Relaxed point defects in SiAsSe (C2)

Each is one defect in a periodic cell, named by the atoms that it adds and removes. Nearby atoms may have rearranged, and its site needn't be the most stable one. Unless it was free, the lattice is the bulk crystal's, which may come from another functional.

One Se vacancy (As16Se15Si16, charge -2), loosely relaxed in r2SCAN+rVV10:
47
Lattice="0 -9.8497 0 -3.9392 0 9.0921 -9.4854 0 -9.1804" pbc="T T T"
Si -9.251 -6.963 -8.574
Se -8.432 -2.77 -7.657
Si -10.328 -3.754 -6.845
Se -9.533 -9.414 -5.193
Se -9.598 -4.625 -4.848
Si -11.353 -0.894 -4.694
Si -11.469 -5.948 -4.588
Si -4.77 -3.463 -4.614
Se -6.631 -7.072 -4.371
Se -6.646 -2.147 -4.364
As -10.735 -1.994 -2.655
As -4.114 -9.505 -2.593
As -10.814 -6.993 -2.562
As -4.144 -4.567 -2.596
Si -5.916 -6.151 -2.394
Si -5.91 -1.221 -2.407
Se -7.863 -5.265 -1.561
Se -7.83 -0.274 -1.602
As -4.823 -7.739 -0.978
As -4.842 -2.814 -0.973
As -11.527 -0.327 -0.954
As -11.522 -5.287 -0.943
Si -6.728 -8.83 -0.058
Si -6.751 -3.919 -0.072
Si -0.043 -1.439 -0.009
As -8.645 -7.714 0.837
As -8.67 -2.82 0.83
As -2.044 -0.439 0.849
As -1.711 -5.437 0.926
Se -5.631 -5.2 1.471
Se -5.656 -0.33 1.454
Si -0.995 -8.512 2.053
Si -7.541 -6.149 2.289
Si -7.59 -1.231 2.275
As -9.366 -9.47 2.47
As -9.361 -4.588 2.47
As -2.765 -7.01 2.617
As -2.608 -2.153 2.58
Se -6.855 -2.125 4.248
Se -6.816 -7.071 4.253
Si -8.693 -8.38 4.49
Se -3.765 -9.472 4.819
Se -3.802 -4.562 4.818
Si -3.089 -8.576 6.833
Si -2.976 -3.689 6.763
Se -4.947 -2.731 7.479
Se -4.944 -7.706 7.762

One Se vacancy (As16Se15Si16, charge -1, atomic moments summing to 0.4 μB), relaxed in r2SCAN+rVV10:
47
Lattice="0 -9.8497 0 -3.9392 0 9.0921 -9.4854 0 -9.1804" pbc="T T T"
Si -9.369 -6.779 -8.719
Se -8.422 -2.809 -7.676
Si -10.366 -8.488 -7.103
Si -10.343 -3.737 -6.852
Se -9.511 -9.419 -5.141
Se -9.614 -4.635 -4.869
Si -11.346 -0.917 -4.697
Se -6.614 -7.069 -4.364
Se -6.624 -2.134 -4.365
As -4.115 -9.486 -2.584
As -10.811 -7.033 -2.573
As -4.121 -4.557 -2.585
As -10.752 -2.066 -2.645
Si -5.903 -6.144 -2.398
Si -5.906 -1.216 -2.402
Se -7.824 -5.237 -1.56
Se -7.82 -0.277 -1.583
As -4.813 -7.735 -0.97
As -4.824 -2.81 -0.971
As -11.513 -0.366 -0.982
As -11.54 -5.355 -0.913
Si -6.72 -8.826 -0.046
Si -6.724 -3.91 -0.045
Si -0.018 -1.458 -0.012
As -1.969 -0.392 0.85
As -8.629 -7.711 0.854
As -1.826 -5.372 0.909
As -8.638 -2.809 0.855
Se -5.606 -5.209 1.48
Se -5.631 -0.306 1.473
Si -7.52 -6.147 2.303
Si -7.557 -1.219 2.293
As -9.346 -9.475 2.48
As -9.328 -4.578 2.49
As -2.72 -7.042 2.591
As -2.598 -2.119 2.557
Se -6.799 -7.066 4.267
Se -6.822 -2.119 4.26
Si -8.676 -8.374 4.491
Si -8.686 -3.446 4.491
Si -1.994 -5.963 4.584
Se -3.765 -9.5 4.796
Se -3.832 -4.616 4.832
Si -3.089 -8.616 6.797
Si -3.045 -3.728 6.783
Se -4.986 -2.756 7.515
Se -4.964 -7.734 7.709

One Se vacancy (As16Se15Si16, charge +2), relaxed in r2SCAN+rVV10:
47
Lattice="0 -9.8497 0 -3.9392 0 9.0921 -9.4854 0 -9.1804" pbc="T T T"
Si -9.49 -1.49 -9.137
Se -8.354 -2.748 -7.617
Si -10.263 -3.667 -6.79
Se -9.579 -9.417 -4.951
Se -9.527 -4.672 -4.885
Si -11.436 -5.912 -4.626
Si -11.432 -0.955 -4.601
Se -6.58 -7.089 -4.375
Se -6.585 -2.172 -4.351
As -4.103 -9.516 -2.573
As -10.821 -7.076 -2.631
As -4.098 -4.603 -2.572
As -10.736 -2.013 -2.544
Si -5.887 -6.176 -2.403
Si -5.879 -1.251 -2.392
Se -7.792 -5.239 -1.56
Se -7.794 -0.318 -1.572
As -4.807 -7.76 -0.972
As -11.463 -5.352 -0.971
As -4.792 -2.844 -0.972
As -11.577 -0.3 -0.949
Si -6.702 -8.85 -0.041
Si -6.682 -3.933 -0.031
As -2.05 -0.488 0.827
As -8.603 -7.75 0.87
As -2.009 -5.138 0.908
As -8.587 -2.839 0.872
Se -5.579 -5.253 1.492
Se -5.61 -0.324 1.478
Si -7.495 -6.191 2.317
Si -7.523 -1.25 2.316
Si -1.244 -8.799 2.406
As -9.315 -9.52 2.495
As -2.677 -6.973 2.524
As -9.279 -4.608 2.511
As -2.628 -2.161 2.614
Se -6.768 -7.116 4.272
Se -6.785 -2.16 4.275
Si -8.651 -8.415 4.499
Si -8.646 -3.482 4.51
Se -3.865 -9.538 4.791
Se -3.792 -4.562 4.805
Si -3.146 -8.605 6.742
Si -2.995 -3.67 6.757
Se -4.987 -2.892 7.612
Se -5.087 -7.73 7.659
Si -4.218 -5.926 8.631

One Se vacancy (As32Se31Si32), relaxed in r2SCAN+rVV10:
95
Lattice="-13.4246 0 -0.0882 3.9392 -9.8497 -9.0921 -3.9392 -9.8497 9.0921" pbc="T T T"
As 2.058 -10.185 -8.244
Se -1.681 -10.14 -7.604
Si -10.257 -8.423 -7.089
Si -3.596 -11.077 -6.785
As 1.402 -11.904 -6.563
As -5.389 -9.49 -6.605
Se -9.463 -9.372 -5.096
Se -9.572 -14.442 -4.839
Se -2.869 -11.988 -4.822
Se -2.855 -7.086 -4.83
Si -11.306 -10.769 -4.687
Si -4.741 -13.303 -4.59
Si -4.736 -8.386 -4.594
Si 1.954 -5.959 -4.533
Se -6.615 -11.988 -4.368
Se -6.605 -7.07 -4.364
Se 0.186 -9.546 -4.314
Se 0.119 -14.504 -4.211
As -10.813 -16.926 -2.565
As -4.113 -14.424 -2.582
As -10.76 -11.983 -2.619
As -4.109 -9.504 -2.584
As -10.809 -7.062 -2.61
As -4.105 -4.577 -2.58
Si -5.902 -16.003 -2.396
Si -5.903 -11.078 -2.399
Si -5.897 -6.152 -2.397
Si 0.845 -8.65 -2.325
Si 0.831 -3.721 -2.335
Si 0.856 -13.637 -2.227
Se -7.818 -15.077 -1.564
Se -7.819 -10.146 -1.577
Se -7.809 -5.23 -1.555
Se -1.093 -17.623 -1.476
Se -1.066 -12.632 -1.501
Se -1.078 -7.721 -1.507
Se -1.095 -2.802 -1.53
As -4.816 -17.59 -0.963
As -4.813 -12.66 -0.966
As -11.486 -10.235 -0.99
As -4.807 -7.738 -0.968
As -11.505 -5.3 -0.988
As -4.806 -2.815 -0.959
As -11.539 -15.321 -0.8
Si -13.401 -11.313 -0.071
Si -6.709 -8.839 -0.052
Si -13.414 -6.394 -0.07
Si -6.72 -18.686 -0.044
Si -6.711 -13.762 -0.046
Si -6.701 -3.918 -0.035
Si 0.007 -1.479 -0.021
Si -13.503 -16.552 0.215
As -8.623 -17.579 0.87
As -1.921 -15.158 0.924
As -8.611 -12.663 0.873
As -1.887 -10.21 0.921
As -8.605 -7.738 0.874
As -1.894 -5.292 0.943
As -8.609 -2.82 0.872
Se -12.319 -12.654 1.443
Se -12.312 -2.786 1.42
Se -5.604 -15.073 1.476
Se -5.602 -10.157 1.466
Se -12.31 -7.697 1.458
Se -5.596 -5.228 1.491
Si -7.515 -16.008 2.306
Si -14.248 -13.575 2.254
Si -7.515 -11.08 2.305
Si -14.222 -8.634 2.279
Si -7.512 -6.159 2.313
Si -14.225 -3.695 2.273
As -9.301 -14.424 2.497
As -2.595 -11.976 2.538
As -9.307 -9.502 2.49
As -9.305 -4.58 2.496
As -2.678 -16.884 2.553
As -2.577 -7.045 2.58
Se -13.533 -14.505 4.212
Se -13.507 -9.559 4.239
Se -6.796 -11.992 4.27
Se -6.804 -7.078 4.279
Si -8.669 -13.304 4.505
Si -15.378 -10.871 4.465
Si -8.683 -8.385 4.502
Si -15.365 -5.933 4.512
Se -10.547 -11.997 4.735
Se -10.554 -7.067 4.729
Se -3.836 -14.466 4.792
Se -3.833 -9.567 4.787
As -14.735 -11.989 6.48
As -8.056 -9.504 6.511
Si -9.842 -11.083 6.703
Si -3.111 -8.652 6.748
Se -11.76 -10.156 7.53
As -15.456 -10.23 8.088

One Se vacancy (As16Se15Si16, charge +2), loosely relaxed in HSE06:
47
Lattice="0 -9.8497 0 -3.9392 0 9.0921 -9.4854 0 -9.1804" pbc="T T T"
Si -9.49 -1.523 -9.143
Se -8.352 -2.761 -7.62
Si -10.257 -3.668 -6.791
Se -9.586 -9.421 -4.936
Se -9.531 -4.65 -4.878
Si -11.426 -5.895 -4.622
Si -11.436 -0.951 -4.591
Se -6.573 -7.077 -4.377
Se -6.576 -2.155 -4.36
As -4.128 -9.515 -2.574
As -10.838 -7.065 -2.628
As -4.131 -4.583 -2.576
As -10.73 -2.024 -2.554
Si -5.893 -6.176 -2.404
Si -5.884 -1.26 -2.39
Se -7.789 -0.338 -1.556
Se -7.787 -5.256 -1.54
As -4.822 -7.767 -0.99
As -11.472 -5.339 -0.994
As -4.792 -2.84 -0.974
As -11.601 -0.329 -0.986
Si -6.701 -8.861 -0.043
Si -6.676 -3.936 -0.036
As -8.588 -7.76 0.886
As -1.999 -5.135 0.906
As -8.571 -2.854 0.893
As -2.024 -0.501 0.851
Se -5.589 -5.265 1.473
Se -5.61 -0.33 1.467
Si -7.499 -6.181 2.315
Si -7.517 -1.245 2.313
Si -1.25 -8.804 2.433
As -9.302 -9.514 2.501
As -2.646 -6.951 2.522
As -9.283 -4.604 2.514
As -2.618 -2.158 2.624
Se -6.795 -7.098 4.273
Se -6.801 -2.14 4.277
Si -8.658 -8.405 4.503
Si -8.649 -3.465 4.502
Se -3.854 -9.527 4.776
Se -3.775 -4.55 4.798
Si -3.145 -8.607 6.729
Si -3.002 -3.657 6.749
Se -4.991 -2.911 7.615
Se -5.066 -7.74 7.681
Si -4.211 -5.932 8.633

One Se vacancy (As16Se15Si16, charge -1, atomic moments summing to 0.4 μB), relaxed in HSE06:
47
Lattice="0 -9.8497 0 -3.9392 0 9.0921 -9.4854 0 -9.1804" pbc="T T T"
Si -9.362 -6.801 -8.707
Se -8.426 -2.817 -7.685
Si -10.374 -8.49 -7.093
Si -10.332 -3.745 -6.843
Se -9.521 -9.416 -5.139
Se -9.609 -4.623 -4.859
Si -11.345 -0.904 -4.693
Si -11.465 -5.949 -4.599
Si -4.75 -3.424 -4.596
Se -6.604 -7.046 -4.368
Se -6.615 -2.11 -4.373
As -4.135 -9.48 -2.586
As -10.835 -7.024 -2.576
As -4.145 -4.544 -2.586
As -10.779 -2.06 -2.649
Si -5.911 -6.138 -2.398
Si -5.914 -1.213 -2.403
Se -7.829 -5.252 -1.551
Se -7.824 -0.297 -1.57
As -4.826 -7.738 -0.991
As -4.84 -2.811 -0.986
As -11.534 -0.38 -1.003
As -11.543 -5.359 -0.924
Si -6.717 -8.839 -0.056
Si -6.724 -3.924 -0.052
Si -0.022 -1.478 -0.018
As -8.608 -7.722 0.864
As -1.808 -5.39 0.927
As -8.622 -2.816 0.861
As -1.955 -0.407 0.866
Se -5.61 -5.225 1.46
Se -5.636 -0.316 1.456
Si -7.518 -6.142 2.3
Si -7.552 -1.219 2.29
As -9.323 -9.466 2.487
As -9.308 -4.562 2.496
As -2.71 -7.027 2.596
As -2.576 -2.115 2.562
Se -6.818 -7.048 4.268
Se -6.837 -2.1 4.264
Si -8.68 -8.357 4.497
Se -3.752 -9.487 4.794
Se -3.804 -4.596 4.819
Si -3.1 -8.613 6.799
Si -3.038 -3.737 6.784
Se -4.979 -2.779 7.515
Se -4.965 -7.755 7.738

One Se vacancy (As16Se15Si16, charge -2), loosely relaxed in HSE06:
47
Lattice="0 -9.8497 0 -3.9392 0 9.0921 -9.4854 0 -9.1804" pbc="T T T"
Si -9.203 -7.019 -8.521
Se -8.444 -2.782 -7.663
Si -10.327 -3.771 -6.839
Se -9.558 -9.417 -5.195
Se -9.61 -4.612 -4.835
Si -11.365 -0.878 -4.689
Si -11.468 -5.94 -4.586
Si -4.772 -3.434 -4.612
Se -6.619 -7.051 -4.37
Se -6.636 -2.119 -4.375
As -10.761 -1.975 -2.661
As -4.137 -9.486 -2.597
As -10.834 -6.979 -2.567
As -4.164 -4.546 -2.596
Si -5.93 -6.142 -2.394
Si -5.924 -1.215 -2.411
Se -7.871 -5.273 -1.56
Se -7.834 -0.292 -1.585
As -4.832 -7.748 -0.999
As -11.527 -5.267 -0.981
As -4.861 -2.82 -0.989
As -11.547 -0.342 -0.977
Si -6.724 -8.845 -0.063
Si -6.756 -3.937 -0.075
Si -0.043 -1.459 -0.017
As -8.628 -7.726 0.842
As -8.657 -2.825 0.84
As -1.669 -5.484 0.945
As -2.032 -0.47 0.867
Se -5.631 -5.221 1.447
Se -5.65 -0.34 1.441
Si -1.022 -8.521 2.061
Si -7.538 -6.144 2.282
Si -7.577 -1.228 2.271
As -9.342 -9.463 2.474
As -9.342 -4.572 2.477
As -2.769 -6.997 2.627
As -2.594 -2.155 2.593
Se -6.832 -7.045 4.252
Se -6.864 -2.1 4.252
Si -8.694 -8.357 4.488
Se -3.762 -9.457 4.824
Se -3.778 -4.536 4.793
Si -2.956 -3.692 6.746
Si -3.095 -8.567 6.839
Se -4.928 -2.746 7.468
Se -4.929 -7.732 7.818
